Relaxed structures from a DFT study of the (211) twin boundary in MnP-type NiSi

They can include metastable forms and reference structures, such as a clean host or a free molecule. Learned potentials proposed many of the starting structures, and made any amorphous part.

One form of the boundary (48 Ni and 48 Si atoms), relaxed in r2SCAN:
96
Lattice="6.4961 0 0 -3.052 7.6816 0 0 0 23.0279" pbc="T T T"
Si 2.512 3.731 0.151
Ni 1.165 1.799 0.591
Si -0.718 3.232 0.675
Ni -0.377 5.595 0.654
Si 5.688 0.609 0.837
Ni 3.805 2.042 0.921
Ni 2.296 5.927 0.858
Si 2.458 0.109 1.361
Si -2.245 5.86 2.074
Ni 2.862 3.985 2.524
Ni 4.39 0.083 2.624
Si 0.977 5.387 2.59
Si 0.93 2.725 2.672
Ni 0.575 0.358 2.774
Ni -0.936 4.146 2.788
Si 4.135 2.267 3.249
Si 2.48 0.361 4.084
Ni -0.388 2.142 4.416
Ni -1.891 6.076 4.365
Ni 2.25 2.547 4.624
Ni 0.683 6.29 4.633
Si 2.718 7.463 4.597
Si 2.61 4.934 4.659
Si -0.575 4.305 5.112
Si 4.218 2.51 5.842
Si 0.84 2.35 6.413
Ni 4.046 4.691 6.447
Ni 2.783 0.778 6.517
Ni 1.257 4.618 6.509
Ni 5.572 0.85 6.579
Si -0.686 6.191 6.613
Si 2.692 6.351 7.184
Si 0.951 0.464 7.914
Si 4.136 1.093 8.367
Ni 2.209 2.449 8.393
Si 4.244 3.622 8.429
Ni 0.724 6.388 8.403
Ni -1.914 5.983 8.611
Ni -0.365 2.235 8.661
Si 0.954 4.202 8.942
Si 2.609 6.108 9.777
Ni 0.59 0.305 10.238
Ni -0.951 4.199 10.252
Si 2.503 1.546 10.437
Ni 2.864 3.924 10.402
Si -0.596 6.566 10.354
Ni 4.388 0.144 10.502
Si -0.719 2.019 10.952
Si 0.932 3.95 11.665
Ni 2.279 5.883 12.105
Ni 3.822 2.086 12.168
Si 4.162 4.45 12.189
Ni 1.149 1.755 12.372
Ni -0.361 5.64 12.435
Si -2.244 7.073 12.351
Si 0.986 7.572 12.875
Si 5.689 1.822 13.588
Ni 0.582 3.696 14.038
Si 2.467 2.294 14.104
Ni -0.946 7.599 14.138
Si 2.514 4.956 14.186
Ni 4.38 3.535 14.302
Ni 2.869 7.324 14.288
Si -0.691 5.415 14.763
Si 0.964 7.32 15.598
Ni 5.335 1.606 15.879
Ni 3.832 5.54 15.93
Si 0.726 0.218 16.111
Ni 2.761 1.392 16.147
Ni 1.194 5.134 16.138
Si 0.834 2.748 16.173
Si 4.019 3.377 16.626
Si -0.774 5.172 17.356
Si 2.604 5.332 17.927
Ni -0.602 2.991 17.961
Ni 2.187 3.063 18.023
Ni 0.661 6.904 18.031
Si 4.13 1.491 18.127
Ni -2.128 6.832 18.093
Si 0.752 1.331 18.698
Si 2.493 7.217 19.428
Ni 2.72 1.293 19.917
Si -0.8 4.059 19.943
Ni 1.235 5.233 19.907
Si -0.692 6.589 19.881
Ni 5.358 1.699 20.125
Ni 3.809 5.447 20.175
Si 2.49 3.479 20.456
Si 0.835 1.574 21.291
Ni 4.395 3.483 21.766
Ni 2.854 7.376 21.752
Si 4.04 1.115 21.868
Ni 0.58 3.758 21.916
Si 0.941 6.135 21.951
Ni -0.944 7.537 22.016
Si 4.163 5.663 22.466

One form of the boundary (56 Ni and 56 Si atoms), relaxed in r2SCAN:
112
Lattice="6.4961 0 0 -3.052 7.6816 0 0 0 26.9071" pbc="T T T"
Ni 2.28 2.784 0.126
Ni 0.748 6.666 0.098
Si 0.897 0.871 0.525
Si 2.703 6.577 1.309
Ni 1.306 4.678 1.745
Ni 2.828 0.789 1.751
Ni 5.514 1.105 1.883
Si -0.566 6.113 1.885
Si -0.635 3.461 1.96
Ni 3.981 4.882 2.054
Si 2.591 2.977 2.5
Si 0.947 1.079 3.19
Si 4.243 0.505 3.582
Ni 3.071 6.814 3.642
Ni 4.518 2.947 3.688
Ni 0.744 3.268 3.905
Si 1.107 5.595 3.866
Ni -0.782 7.073 3.975
Si 4.276 5.101 4.483
Si 2.627 3.223 5.4
Ni 1.185 1.344 5.535
Ni 3.808 1.305 5.561
Si -0.696 2.768 5.613
Ni -0.249 5.118 5.56
Si 5.763 0.077 5.744
Ni 2.385 5.448 5.8
Si -0.608 7.236 6.352
Si 4.229 2.137 7.526
Si 0.947 2.407 7.648
Ni -0.886 3.842 7.644
Si 0.918 5.194 7.609
Ni 0.601 0.063 7.664
Ni 1.362 7.51 7.661
Ni 2.79 3.817 7.811
Si 4.263 5.568 8.202
Si -0.576 7.44 8.968
Si 5.676 0.296 9.525
Ni 2.269 5.64 9.484
Ni 3.715 1.642 9.625
Si -0.754 2.875 9.686
Ni -0.371 5.26 9.702
Ni 1.134 1.476 9.79
Si 2.48 3.451 10.155
Si 4.171 5.348 10.881
Ni -0.92 7.256 11.335
Ni 0.579 3.454 11.434
Si 0.949 5.805 11.454
Ni 4.389 3.178 11.607
Ni 2.9 7.047 11.636
Si 4.072 0.764 11.651
Si 0.818 1.262 12.131
Si 2.453 3.197 12.837
Ni 3.833 5.099 13.269
Ni 5.353 1.338 13.38
Si -0.783 3.688 13.383
Si -0.696 6.325 13.43
Ni 2.696 1.016 13.552
Ni 1.165 4.897 13.58
Si 2.547 6.81 13.978
Si 0.741 1.104 14.763
Ni 2.138 3.003 15.198
Ni 0.616 6.893 15.205
Si 4.01 1.569 15.339
Ni -2.07 6.577 15.336
Si 4.079 4.221 15.414
Ni -0.537 2.799 15.507
Si 0.854 4.705 15.953
Si 2.497 6.603 16.644
Si -0.799 7.177 17.036
Ni 0.373 0.867 17.095
Ni -1.074 4.734 17.141
Si 2.337 2.087 17.32
Ni 4.226 0.609 17.428
Ni 2.701 4.414 17.358
Si -0.832 2.581 17.936
Si 0.817 4.459 18.853
Ni 3.693 2.563 19.014
Ni 2.259 6.337 18.989
Ni -0.364 6.377 19.015
Si 4.14 4.913 19.066
Si -2.319 7.604 19.198
Ni 1.059 2.234 19.254
Si 4.052 0.445 19.806
Si -0.785 5.545 20.979
Ni 2.082 0.172 21.114
Si 2.526 2.487 21.062
Ni 4.33 3.839 21.097
Si 2.497 5.275 21.101
Ni 2.843 7.618 21.117
Ni 0.654 3.864 21.265
Si -0.819 2.114 21.655
Si 4.021 0.241 22.422
Ni 1.175 2.042 22.938
Si -2.232 7.386 22.979
Si 4.198 4.807 23.139
Ni -0.27 6.04 23.079
Ni 3.815 2.422 23.156
Ni 2.31 6.206 23.244
Si 0.964 4.23 23.609
Si -0.727 2.334 24.335
Ni 4.364 0.426 24.789
Si 2.496 1.877 24.908
Ni 2.866 4.228 24.888
Ni 0.544 0.635 25.089
Ni -0.945 4.503 25.061
Si -0.628 6.917 25.105
Si 2.626 6.419 25.584
Si 0.991 4.485 26.291
Ni -0.389 2.583 26.722
Si 4.227 3.993 26.836
Ni -1.908 6.344 26.834
Si 4.14 1.357 26.883

One form of the boundary (112 Ni and 112 Si atoms), relaxed in r2SCAN:
224
Lattice="6.4961 0 0 0.3921 15.3633 0 0 0 26.9013" pbc="T T T"
Ni 2.237 2.82 0.122
Ni 0.716 6.707 0.115
Ni 5.695 10.504 0.134
Ni 4.144 14.384 0.081
Si 0.847 0.91 0.509
Si 4.311 8.595 0.54
Si 2.67 6.618 1.325
Si 6.096 14.296 1.29
Ni 2.781 0.825 1.733
Ni 1.274 4.712 1.749
Ni 4.707 12.394 1.746
Ni 6.243 8.513 1.766
Ni 5.467 1.142 1.871
Si 5.901 6.149 1.9
Ni 2.432 8.834 1.906
Si 2.836 13.83 1.868
Si 5.83 3.496 1.951
Si 2.766 11.183 1.971
Ni 0.88 12.599 2.042
Ni 3.951 4.917 2.059
Si 2.565 3.01 2.494
Si 5.998 10.699 2.512
Si 0.899 1.116 3.17
Si 4.367 8.791 3.204
Si 4.188 0.552 3.57
Si 1.162 8.224 3.598
Ni 6.451 14.535 3.621
Ni 4.493 2.993 3.687
Ni 3.044 6.85 3.651
Ni 1.431 10.686 3.727
Ni 0.718 3.302 3.897
Si 1.082 5.628 3.87
Ni 4.144 10.99 3.929
Si 4.473 13.325 3.857
Ni 5.692 7.103 3.991
Ni 2.605 14.788 3.962
Si 1.173 12.843 4.441
Si 4.256 5.141 4.489
Si 2.604 3.272 5.381
Si 6.035 10.906 5.36
Ni 1.174 1.382 5.512
Ni 4.626 9.028 5.545
Ni 3.813 1.378 5.556
Si 5.788 2.8 5.615
Ni 6.231 5.134 5.568
Ni 0.738 9.009 5.589
Si 2.738 10.419 5.634
Ni 3.117 12.843 5.609
Si 5.747 0.123 5.722
Ni 2.36 5.487 5.808
Si 2.706 7.78 5.763
Ni 5.775 13.142 5.812
Si 2.877 15.023 6.334
Si 5.888 7.243 6.368
Si 1.215 13.206 7.151
Ni 0.604 0.048 7.633
Si 4.236 2.139 7.556
Si 0.952 2.403 7.637
Si 0.916 5.195 7.622
Si 1.193 9.808 7.57
Ni 4.813 15.19 7.642
Ni 5.617 3.839 7.656
Ni 1.37 7.503 7.674
Ni 4.054 7.741 7.681
Si 4.41 10.083 7.66
Ni 2.58 11.504 7.659
Si 4.362 12.874 7.684
Ni 2.789 3.827 7.786
Ni 6.247 11.508 7.775
Si 4.273 5.56 8.213
Si 2.84 15.024 8.95
Si 5.93 7.424 8.984
Si 5.705 0.26 9.512
Ni 2.287 5.611 9.497
Si 2.647 7.959 9.545
Ni 5.778 13.331 9.477
Ni 3.726 1.558 9.629
Si 5.756 2.836 9.685
Ni 6.14 5.239 9.712
Ni 0.69 9.284 9.66
Si 2.709 10.565 9.704
Ni 3.146 12.903 9.736
Ni 1.156 1.439 9.765
Ni 4.598 9.148 9.801
Si 2.509 3.401 10.131
Si 5.967 11.142 10.117
Si 1.169 12.981 10.828
Si 4.189 5.311 10.888
Ni 5.603 7.227 11.347
Ni 2.574 14.9 11.314
Ni 0.608 3.421 11.426
Ni 4.077 11.097 11.447
Si 4.464 13.438 11.438
Si 0.973 5.772 11.463
Si 4.125 0.712 11.647
Ni 4.414 3.14 11.601
Ni 2.93 7.012 11.648
Ni 1.371 10.818 11.624
Ni 6.402 14.686 11.623
Si 1.053 8.408 11.676
Si 0.865 1.225 12.109
Si 4.289 8.914 12.144
Si 2.479 3.162 12.827
Si 5.938 10.838 12.839
Ni 3.862 5.06 13.278
Ni 0.828 12.744 13.251
Ni 5.399 1.302 13.37
Si 5.743 3.652 13.372
Si 5.828 6.289 13.441
Ni 2.332 8.974 13.405
Si 2.705 11.33 13.379
Si 2.791 13.97 13.409
Ni 2.744 0.979 13.532
Ni 1.193 4.859 13.585
Ni 6.172 8.657 13.566
Ni 4.652 12.543 13.573
Si 2.577 6.768 13.991
Si 6.041 14.454 13.959
Si 0.792 1.067 14.741
Si 4.218 8.745 14.775
Ni 2.181 2.97 15.196
Ni 0.645 6.851 15.217
Ni 5.614 10.651 15.199
Ni 4.108 14.538 15.184
Si 4.052 1.533 15.319
Ni 1.421 14.222 15.322
Si 4.122 4.181 15.422
Ni 4.456 6.529 15.357
Si 0.987 9.214 15.351
Si 1.058 11.868 15.402
Ni 6.008 2.765 15.492
Ni 2.938 10.446 15.51
Si 4.323 12.353 15.944
Si 0.89 4.664 15.963
Si 5.989 14.247 16.62
Si 2.521 6.572 16.655
Si 5.726 7.139 17.048
Si 2.7 14.811 17.02
Ni 0.437 0.828 17.072
Ni 3.844 8.513 17.102
Ni 2.395 12.37 17.138
Ni 5.457 4.678 17.177
Si 2.416 2.039 17.307
Si 5.806 9.736 17.321
Ni 6.17 12.062 17.348
Ni 4.283 0.575 17.412
Ni 2.744 4.373 17.38
Ni 1.197 8.26 17.442
Si 5.715 2.52 17.892
Si 2.632 10.222 17.94
Si 0.853 4.457 18.81
Si 4.284 12.091 18.831
Ni 2.262 6.335 18.996
Ni 6.15 6.354 19.039
Ni 0.657 10.229 19.019
Ni 3.075 13.986 19.007
Ni 5.715 13.981 18.963
Ni 3.771 2.521 19.059
Si 4.15 4.944 19.085
Si 1.1 12.564 19.065
Si 4.183 7.583 19.214
Si 1.141 15.24 19.173
Ni 1.113 2.221 19.263
Ni 4.528 9.877 19.259
Si 4.011 0.341 19.784
Si 1.001 8.12 19.819
Si 5.673 2.157 20.601
Si 5.695 5.556 21.02
Si 2.652 13.224 21.007
Ni 2.075 0.173 21.093
Si 2.526 2.489 21.135
Ni 4.308 3.859 21.11
Si 2.478 5.28 21.111
Ni 2.835 7.623 21.132
Ni 5.519 7.86 21.124
Si 5.972 10.169 21.073
Ni 1.271 11.524 21.106
Si 5.936 12.96 21.087
Ni 6.284 15.315 21.084
Ni 0.641 3.855 21.225
Ni 4.099 11.537 21.237
Si 2.615 9.804 21.664
Si 4.048 0.34 22.4
Si 0.959 7.94 22.434
Ni 1.11 2.032 22.928
Ni 4.601 9.753 22.948
Si 4.241 7.404 22.995
Si 1.183 15.104 22.963
Ni 6.199 6.079 23.111
Si 1.132 12.527 23.136
Ni 3.162 13.805 23.08
Ni 3.742 2.46 23.187
Si 4.179 4.799 23.155
Ni 0.748 10.124 23.162
Ni 5.732 13.924 23.215
Ni 2.29 6.215 23.252
Si 0.921 4.221 23.568
Si 4.379 11.962 23.581
Si 5.719 2.383 24.279
Si 2.699 10.052 24.338
Ni 4.314 0.463 24.764
Ni 1.286 8.136 24.798
Si 2.424 1.925 24.888
Ni 2.811 4.267 24.898
Si 5.915 9.591 24.913
Ni 6.281 11.942 24.876
Ni 0.486 0.677 25.074
Ni 5.517 4.545 25.074
Si 5.836 6.955 25.126
Ni 3.959 8.352 25.098
Ni 2.474 12.223 25.051
Si 2.763 14.651 25.098
Si 2.599 6.449 25.595
Si 6.024 14.138 25.56
Si 0.95 4.526 26.29
Si 4.409 12.201 26.278
Ni 6.06 2.619 26.702
Ni 3.026 10.303 26.729
Si 4.183 4.033 26.83
Si 1.145 11.711 26.822
Ni 1.489 14.061 26.82
Si 4.098 1.393 26.86
Ni 4.556 6.389 26.855
Si 1.061 9.075 26.892

One form of the boundary (48 Ni and 48 Si atoms), relaxed in r2SCAN:
96
Lattice="6.4961 0 0 -3.052 7.6816 0 0 0 23.0502" pbc="T T T"
Si 3.605 4.003 0.127
Ni 2.225 2.079 0.595
Si 0.339 3.489 0.646
Ni 0.671 5.872 0.685
Si 0.284 0.85 0.777
Ni 3.387 6.2 0.826
Ni 4.898 2.292 0.867
Si 3.521 0.39 1.366
Si -1.204 6.163 2.101
Ni 3.943 4.206 2.428
Ni 5.483 0.314 2.56
Si 2.058 5.664 2.588
Si 2.001 3.012 2.663
Ni 0.081 4.407 2.729
Ni 1.624 0.645 2.798
Si 5.23 2.503 3.226
Si 3.623 0.573 3.997
Ni 0.671 2.558 4.425
Si 3.709 5.164 4.454
Ni -0.87 6.431 4.453
Ni 3.376 2.748 4.607
Ni 1.916 6.6 4.721
Si 0.397 0.269 4.838
Si 0.632 4.797 4.923
Si 5.267 2.525 5.884
Si 1.968 2.166 6.283
Ni 4.177 0.641 6.411
Ni 2.744 4.444 6.354
Si -1.485 5.343 6.527
Ni -1.364 7.656 6.817
Ni 0.237 3.839 6.874
Si 1.532 6.147 7.091
Si 6.181 0.337 7.69
Ni 1.151 2.084 8.426
Si 3.072 3.465 8.432
Ni 3.536 5.856 8.392
Ni -0.297 6.03 8.419
Si 3.091 0.762 8.455
Ni 5.014 2.1 8.45
Si -0.067 3.877 9.134
Si 1.619 5.821 9.746
Ni 5.999 0.073 10.152
Ni 4.434 3.953 10.208
Si -1.693 6.318 10.284
Ni 1.812 3.617 10.442
Si 1.47 1.224 10.477
Ni 0.301 7.509 10.542
Si 4.686 1.762 10.873
Si -0.16 3.679 11.652
Ni 1.219 5.603 12.12
Ni 2.773 1.81 12.21
Si 3.105 4.192 12.171
Si 3.16 6.832 12.302
Ni 0.057 1.482 12.351
Ni -1.454 5.389 12.392
Si -0.076 7.292 12.891
Si 4.649 1.519 13.626
Ni -0.499 3.476 13.953
Si 1.386 2.017 14.113
Ni -2.039 7.367 14.085
Si 1.444 4.67 14.188
Ni 3.363 3.275 14.255
Ni 1.82 7.037 14.323
Si -1.786 5.179 14.751
Si -0.179 7.109 15.522
Ni 4.314 1.251 15.978
Si -0.265 2.517 15.979
Ni 2.773 5.124 15.951
Ni 0.068 4.934 16.132
Ni 1.528 1.081 16.246
Si 2.812 2.884 16.448
Si 3.047 7.413 16.363
Si -1.823 5.157 17.409
Si 1.476 5.516 17.808
Ni 0.7 3.237 17.879
Ni -0.733 7.041 17.936
Si 4.929 2.338 18.052
Ni 4.808 0.025 18.342
Ni 3.207 3.843 18.399
Si 1.912 1.535 18.617
Si -2.737 7.345 19.215
Ni 3.741 1.652 19.944
Ni -0.092 1.826 19.917
Si 0.372 4.217 19.957
Ni -1.57 5.581 19.975
Ni 2.293 5.598 19.951
Si 0.353 6.92 19.98
Si 3.511 3.805 20.659
Si 1.825 1.861 21.271
Ni -0.99 3.729 21.733
Ni -2.555 7.608 21.677
Si 5.137 1.364 21.809
Ni 1.632 4.064 21.967
Si 1.975 6.458 22.002
Ni 3.143 0.173 22.067
Si -1.242 5.92 22.398

The cleaved cell (48 Ni and 48 Si atoms), relaxed in r2SCAN:
96
Lattice="6.4961 0 0 -3.052 7.6816 0 0 0 36.0279" pbc="T T F"
Si 3.458 2.569 7.149
Si 0.936 2.235 7.174
Ni 5.4 1.016 7.535
Ni 4.018 4.708 7.464
Si -0.463 5.765 7.497
Ni 1.453 4.412 7.728
Ni 2.753 0.471 7.752
Si 2.634 6.422 7.86
Si 0.762 0.514 8.835
Ni 2.237 2.471 9.31
Ni 0.776 6.408 9.322
Si 4.16 1.089 9.4
Si 4.261 3.711 9.409
Ni -1.866 6.101 9.489
Ni -0.372 2.321 9.653
Si 0.975 4.225 9.959
Si 2.654 6.125 10.649
Ni 0.577 0.313 11.213
Ni -0.946 4.235 11.238
Si -0.58 6.597 11.273
Si 2.514 1.552 11.377
Ni 2.88 3.937 11.359
Ni 4.417 0.139 11.477
Si -0.715 2.038 11.912
Si 0.96 3.982 12.635
Ni 2.316 5.915 13.029
Ni 3.832 2.111 13.124
Si 4.177 4.476 13.154
Ni 1.166 1.785 13.315
Si -2.226 7.101 13.319
Ni -0.339 5.671 13.37
Si 1.015 7.591 13.832
Si 5.703 1.844 14.543
Ni 0.595 3.718 14.996
Si 2.48 2.32 15.054
Si 2.53 4.989 15.121
Ni -0.925 7.628 15.091
Ni 4.39 3.557 15.265
Ni 2.887 7.346 15.257
Si -0.682 5.439 15.7
Si 0.98 7.347 16.549
Ni 5.356 1.632 16.837
Ni 3.849 5.556 16.882
Si 0.745 0.239 17.067
Ni 2.778 1.419 17.1
Si 0.855 2.772 17.127
Ni 1.21 5.161 17.074
Si 4.036 3.397 17.589
Si -0.757 5.19 18.296
Ni -0.581 3.008 18.911
Si 2.62 5.346 18.873
Ni 2.209 3.072 18.98
Ni -2.104 6.853 19.046
Ni 0.677 6.911 18.974
Si 4.148 1.5 19.081
Si 0.772 1.352 19.665
Si 2.509 7.236 20.37
Si -0.675 6.614 20.841
Ni 2.743 1.316 20.881
Si -0.782 4.081 20.884
Ni 1.253 5.261 20.853
Ni 5.372 1.709 21.077
Ni 3.826 5.47 21.114
Si 2.503 3.503 21.399
Si 0.85 1.584 22.248
Ni 4.411 3.494 22.686
Ni 2.861 7.393 22.696
Ni 0.602 3.779 22.847
Si 4.054 1.15 22.853
Si 0.945 6.157 22.903
Ni -0.922 7.553 22.984
Si 4.178 5.675 23.412
Si 2.54 3.73 24.113
Ni 1.191 1.796 24.555
Si -0.707 3.236 24.592
Ni -0.363 5.612 24.643
Si 5.681 0.62 24.822
Ni 2.298 5.936 24.815
Ni 3.834 2.068 24.971
Si 2.485 0.122 25.403
Si -2.255 5.849 26.045
Ni 2.847 3.993 26.453
Si 0.876 2.713 26.6
Si 0.964 5.381 26.56
Ni 4.405 0.167 26.669
Ni 0.554 0.321 26.693
Ni -1.014 4.073 26.678
Si 3.978 2.304 27.481
Si 2.374 0.34 28.157
Ni -0.476 1.988 28.254
Ni -1.926 5.945 28.313
Ni 2.002 2.602 28.519
Ni 0.652 6.247 28.559
Si 2.722 7.385 28.588
Si 2.512 4.847 28.654
Si -0.114 4.143 28.878

The cleaved cell (48 Ni and 48 Si atoms), relaxed in r2SCAN:
96
Lattice="6.4961 0 0 -3.052 7.6816 0 0 0 36.0279" pbc="T T F"
Si 0.879 2.154 6.924
Si -0.434 5.902 7.126
Ni 5.726 0.532 7.443
Ni 1.096 4.349 7.447
Ni 2.361 0.431 7.525
Si 2.712 5.936 7.598
Si 4.094 1.244 8.842
Ni -0.539 2.739 8.81
Ni 2.213 2.617 8.894
Ni 0.819 6.575 8.927
Si 0.759 0.844 9.001
Si 4.015 4.02 8.987
Ni -1.867 6.245 9.03
Si 0.925 4.371 9.663
Si 2.658 6.178 10.286
Ni -1.036 4.273 10.833
Si -0.589 6.617 10.901
Si 2.459 1.585 10.966
Ni 2.792 3.962 11.033
Ni 0.506 0.228 11.071
Ni 4.353 0.217 11.075
Si -0.764 2.076 11.34
Si 0.872 4.008 12.258
Ni 3.819 2.147 12.712
Ni 2.302 5.969 12.655
Si 4.157 4.498 12.788
Ni 1.126 1.839 12.915
Ni -0.342 5.71 13.029
Si -2.225 7.087 13.093
Si 0.993 7.646 13.461
Si 5.675 1.867 14.143
Si 2.46 2.348 14.641
Ni 0.573 3.742 14.617
Si 2.519 5.021 14.75
Ni -0.92 7.654 14.787
Ni 4.369 3.574 14.9
Ni 2.857 7.375 14.93
Si -0.686 5.454 15.348
Si 0.968 7.396 16.238
Ni 5.35 1.675 16.462
Ni 3.847 5.589 16.524
Si 0.734 0.288 16.728
Ni 2.767 1.49 16.706
Ni 1.214 5.205 16.708
Si 0.843 2.82 16.758
Si 4.034 3.431 17.223
Si -0.753 5.212 17.943
Si 2.616 5.366 18.52
Ni -0.589 3.028 18.552
Ni 2.206 3.093 18.617
Ni 0.682 6.922 18.64
Si 4.147 1.514 18.699
Ni -2.109 6.869 18.692
Si 0.771 1.37 19.293
Si 2.514 7.25 20.02
Ni 2.743 1.323 20.505
Si -0.782 4.096 20.53
Ni 1.257 5.267 20.511
Si -0.675 6.623 20.485
Ni 5.379 1.731 20.708
Ni 3.829 5.484 20.769
Si 2.514 3.511 21.038
Si 0.854 1.6 21.887
Ni 4.414 3.512 22.346
Ni 2.868 7.401 22.332
Si 4.062 1.149 22.457
Ni 0.605 3.792 22.496
Si 0.954 6.167 22.559
Ni -0.922 7.569 22.622
Si 4.178 5.693 23.064
Si 2.534 3.769 23.767
Ni 1.195 1.841 24.208
Si -0.688 3.25 24.262
Ni -0.361 5.63 24.295
Si 5.705 0.637 24.439
Ni 3.827 2.075 24.544
Ni 2.297 5.952 24.491
Si 2.483 0.144 25.007
Si -2.24 5.874 25.687
Ni 2.85 4.048 26.137
Ni 4.431 0.14 26.272
Si 0.911 2.762 26.307
Ni -0.97 4.127 26.339
Si 0.969 5.434 26.274
Ni 0.546 0.347 26.351
Si 4.095 2.324 26.834
Si 2.369 0.22 27.663
Ni -0.444 2.008 27.974
Ni -1.898 5.93 27.997
Ni 2.174 2.453 28.166
Ni 0.779 6.362 28.335
Si 2.833 7.376 28.254
Si 2.504 4.816 28.458
Si -0.103 4.272 28.603
Ni 4.3 3.519 28.817
Si 4.08 1.216 29.104
